Relaxed structures from a DFT study of the gas-phase protolysis Ir(MeCp)(chd) + HCOOH → Ir(HCOO)(chd) + MeCpH; MeCpH: 1-methylcyclopentadiene, chd: 1,3-cyclohexadiene

They can include metastable forms and fragments. Learned potentials proposed many of the starting structures.

The reactants' complex (13 C, 17 H, 1 Ir and 2 O atoms, singlet), relaxed in ωB97X-D3(BJ):
33
pbc="F F F"
Ir -0.114 -0.444 0.12
C 0.378 1.618 2.643
H 0.811 1.7 3.653
H 0.846 2.383 2.006
H -0.697 1.835 2.711
C 0.611 0.246 2.081
C 1.768 -0.178 1.349
H 2.6 0.469 1.07
C 1.628 -1.569 1.046
H 2.343 -2.186 0.504
C 0.379 -2.01 1.584
H -0.018 -3.022 1.524
C -0.245 -0.9 2.251
H -1.179 -0.923 2.811
C -0.528 -0.644 -1.946
H 0.139 -1.165 -2.638
C -0.357 0.742 -1.613
H 0.453 1.351 -2.023
C -1.264 1.188 -0.58
H -1.031 2.169 -0.148
C -2.749 0.866 -0.675
H -3.229 1.528 -1.418
H -3.221 1.092 0.294
C -2.934 -0.615 -1.039
H -3.508 -1.139 -0.259
H -3.502 -0.732 -1.979
C -1.571 -1.282 -1.174
H -1.602 -2.376 -1.247
O 3.223 1.646 -1.264
C 3.467 0.657 -1.905
H 4.32 0.567 -2.608
O 2.77 -0.481 -1.88
H 2.013 -0.389 -1.253
